Relaxed structures: Fm-3m Pt(111) on P-3m1 MgO2H2(0001)

9 cells of Pt(111) on 7 of MgO2H2(0001), with [01-1] along [5-4-10]; the film is strained by −1.1% and −1.1% in the plane and +1.7% along its normal. The learned potential PET-MAD placed the film on the substrate, for up to three pairs of terminations. DFT then relaxed up to 6 Å on each side of the interface, with the rest of the substrate held and the rest of the film rigid, and the same atoms of each slab alone.

The interface (H56Mg28O56Pt54), relaxed in r2SCAN+rVV10:
194
Lattice="-1.5599 8.1053 0 -6.2395 -5.4035 0 0 0 44.8" pbc="T T F"
H -6.228 -1.811 6.601
H -3.109 -1.811 6.601
H -4.668 0.891 6.601
H -1.549 0.891 6.601
H -6.228 3.593 6.601
H -3.109 3.593 6.601
H -1.549 6.295 6.601
O -6.234 -1.805 7.556
O -3.115 -1.805 7.556
O -4.675 0.896 7.556
O -1.555 0.896 7.556
O -6.234 3.598 7.556
O -3.115 3.598 7.556
O -1.555 6.3 7.556
Mg -4.675 -2.706 8.579
Mg -6.235 -0.004 8.579
Mg -3.115 -0.004 8.579
Mg -7.795 2.698 8.579
Mg -4.675 2.698 8.579
Mg -1.555 2.698 8.579
Mg -3.115 5.399 8.579
O -6.233 -3.607 9.626
O -4.673 -0.906 9.626
O -1.553 -0.906 9.626
O -6.233 1.796 9.626
O -3.113 1.796 9.626
O -4.673 4.498 9.626
O -1.553 4.498 9.626
H -6.237 -3.605 10.585
H -4.678 -0.904 10.585
H -1.558 -0.904 10.585
H -6.237 1.798 10.585
H -3.118 1.798 10.585
H -4.678 4.5 10.585
H -1.558 4.5 10.585
H -6.239 -1.801 11.206
H -3.12 -1.801 11.206
H -4.68 0.901 11.206
H -1.56 0.901 11.206
H -6.239 3.602 11.206
H -3.12 3.602 11.206
H -1.56 6.304 11.206
O -6.239 -1.801 12.171
O -3.12 -1.801 12.171
O -4.68 0.901 12.171
O -1.56 0.901 12.171
O -6.239 3.602 12.171
O -3.12 3.602 12.171
O -1.56 6.304 12.171
Mg -4.68 -2.702 13.208
Mg -6.239 0 13.208
Mg -3.12 0 13.208
Mg 0 0 13.208
Mg -4.68 2.702 13.208
Mg -1.56 2.702 13.208
Mg -3.12 5.404 13.208
O -6.239 -3.602 14.246
O -4.68 -0.901 14.246
O -1.56 -0.901 14.246
O -6.239 1.801 14.246
O -3.12 1.801 14.246
O -4.68 4.503 14.246
O -1.56 4.503 14.246
H -6.239 -3.602 15.211
H -4.68 -0.901 15.211
H -1.56 -0.901 15.211
H -6.239 1.801 15.211
H -3.12 1.801 15.211
H -4.68 4.503 15.211
H -1.56 4.503 15.211
H -6.239 -1.801 15.78
H -3.12 -1.801 15.78
H -4.68 0.901 15.78
H -1.56 0.901 15.78
H -6.239 3.602 15.78
H -3.12 3.602 15.78
H -1.56 6.304 15.78
O -6.239 -1.801 16.744
O -3.12 -1.801 16.744
O -4.68 0.901 16.744
O -1.56 0.901 16.744
O -6.239 3.602 16.744
O -3.12 3.602 16.744
O -1.56 6.304 16.744
Mg -4.68 -2.702 17.782
Mg -6.239 0 17.782
Mg -3.12 0 17.782
Mg 0 0 17.782
Mg -4.68 2.702 17.782
Mg -1.56 2.702 17.782
Mg -3.12 5.404 17.782
O -6.239 -3.602 18.82
O -4.68 -0.901 18.82
O -1.56 -0.901 18.82
O -6.239 1.801 18.82
O -3.12 1.801 18.82
O -4.68 4.503 18.82
O -1.56 4.503 18.82
H -6.238 -3.6 19.781
H -4.677 -0.906 19.781
H -1.548 -0.893 19.781
H -6.238 1.791 19.781
H -3.122 1.807 19.781
H -4.69 4.508 19.781
H -1.567 4.502 19.781
H -6.251 -1.784 20.391
H -3.096 -1.786 20.393
H -4.679 0.894 20.399
H -1.559 0.907 20.397
H -6.243 3.586 20.391
H -3.131 3.618 20.397
H -1.557 6.302 20.398
O -6.243 -1.792 21.353
O -3.113 -1.794 21.355
O -4.681 0.9 21.361
O -1.555 0.906 21.359
O -6.24 3.601 21.353
O -3.123 3.612 21.359
O -1.559 6.309 21.361
Mg -6.237 -5.396 22.409
Mg -4.679 -2.697 22.381
Mg -6.237 0.002 22.412
Mg -3.115 0.004 22.411
Mg -4.682 2.704 22.407
Mg -1.561 2.71 22.406
Mg -3.122 5.409 22.412
O -6.234 -3.589 23.423
O -4.675 -0.904 23.427
O -1.553 -0.897 23.433
O -6.242 1.804 23.435
O -3.119 1.806 23.407
O -4.688 4.507 23.426
O -1.56 4.511 23.433
H -6.206 -3.512 24.384
H -4.631 -0.973 24.387
H -1.483 -0.881 24.394
H -6.261 1.745 24.395
H -3.124 1.811 24.372
H -4.773 4.497 24.386
H -1.605 4.56 24.394
Pt -4.637 -2.603 26.621
Pt -2.563 -0.802 26.626
Pt -5.159 0.104 26.625
Pt -0.479 0.995 26.63
Pt -5.674 2.806 26.626
Pt -0.995 3.697 26.627
Pt -3.592 4.602 26.623
Pt -1.518 6.403 26.621
Pt -3.077 1.9 26.65
Pt -5.208 -4.251 28.954
Pt -3.127 -2.451 28.951
Pt -5.726 -1.549 28.953
Pt -1.05 -0.651 28.953
Pt -3.65 0.251 28.958
Pt -6.25 1.153 28.953
Pt -1.566 2.052 28.962
Pt -4.17 2.955 28.961
Pt -2.087 4.753 28.953
Pt -6.299 -3.201 31.238
Pt -4.22 -1.401 31.235
Pt -6.82 -0.499 31.236
Pt -2.141 0.4 31.237
Pt -4.742 1.302 31.238
Pt -7.341 2.202 31.236
Pt -2.661 3.103 31.24
Pt -5.261 4.004 31.237
Pt -3.18 5.804 31.235
Pt -4.798 -3.065 33.52
Pt -2.718 -1.264 33.52
Pt -5.318 -0.363 33.52
Pt -0.638 0.537 33.52
Pt -3.238 1.438 33.52
Pt -5.838 2.338 33.52
Pt -1.158 3.239 33.52
Pt -3.758 4.14 33.52
Pt -1.678 5.941 33.52
Pt -5.317 -4.564 35.809
Pt -3.238 -2.763 35.809
Pt -5.837 -1.863 35.809
Pt -1.158 -0.962 35.809
Pt -3.758 -0.061 35.809
Pt -6.357 0.839 35.809
Pt -1.678 1.74 35.809
Pt -4.277 2.64 35.809
Pt -2.198 4.441 35.809
Pt -6.36 -3.361 38.137
Pt -4.28 -1.56 38.137
Pt -6.88 -0.659 38.137
Pt -2.2 0.241 38.137
Pt -4.8 1.142 38.137
Pt -7.4 2.043 38.137
Pt -2.72 2.943 38.137
Pt -5.32 3.844 38.137
Pt -3.24 5.645 38.137

The strained slab of Fm-3m Pt(111) alone (Pt54), relaxed in r2SCAN+rVV10:
54
Lattice="-1.5599 8.1053 0 -6.2395 -5.4035 0 0 0 25.6" pbc="T T F"
Pt -4.593 -2.475 7.061
Pt -2.513 -0.674 7.061
Pt -5.113 0.226 7.061
Pt -0.433 1.127 7.061
Pt -3.033 2.028 7.061
Pt -5.633 2.928 7.061
Pt -0.953 3.829 7.061
Pt -3.553 4.729 7.061
Pt -1.473 6.531 7.061
Pt -5.152 -4.089 9.383
Pt -3.072 -2.288 9.383
Pt -5.672 -1.388 9.383
Pt -0.992 -0.487 9.383
Pt -3.592 0.413 9.383
Pt -6.192 1.314 9.383
Pt -1.512 2.215 9.383
Pt -4.112 3.115 9.383
Pt -2.032 4.917 9.383
Pt -6.225 -2.985 11.662
Pt -4.145 -1.184 11.662
Pt -6.745 -0.284 11.662
Pt -2.065 0.617 11.662
Pt -4.665 1.518 11.662
Pt -7.265 2.418 11.662
Pt -2.585 3.319 11.662
Pt -5.185 4.219 11.662
Pt -3.105 6.021 11.662
Pt -4.704 -2.798 13.944
Pt -2.624 -0.997 13.944
Pt -5.224 -0.096 13.944
Pt -0.544 0.804 13.944
Pt -3.144 1.705 13.944
Pt -5.744 2.606 13.944
Pt -1.064 3.506 13.944
Pt -3.664 4.407 13.944
Pt -1.584 6.208 13.944
Pt -5.224 -4.297 16.233
Pt -3.144 -2.496 16.233
Pt -5.744 -1.595 16.233
Pt -1.064 -0.695 16.233
Pt -3.664 0.206 16.233
Pt -6.264 1.106 16.233
Pt -1.584 2.007 16.233
Pt -4.184 2.908 16.233
Pt -2.104 4.709 16.233
Pt -6.266 -3.094 18.561
Pt -4.186 -1.293 18.561
Pt -6.786 -0.392 18.561
Pt -2.106 0.509 18.561
Pt -4.706 1.409 18.561
Pt -7.306 2.31 18.561
Pt -2.626 3.21 18.561
Pt -5.226 4.111 18.561
Pt -3.146 5.912 18.561
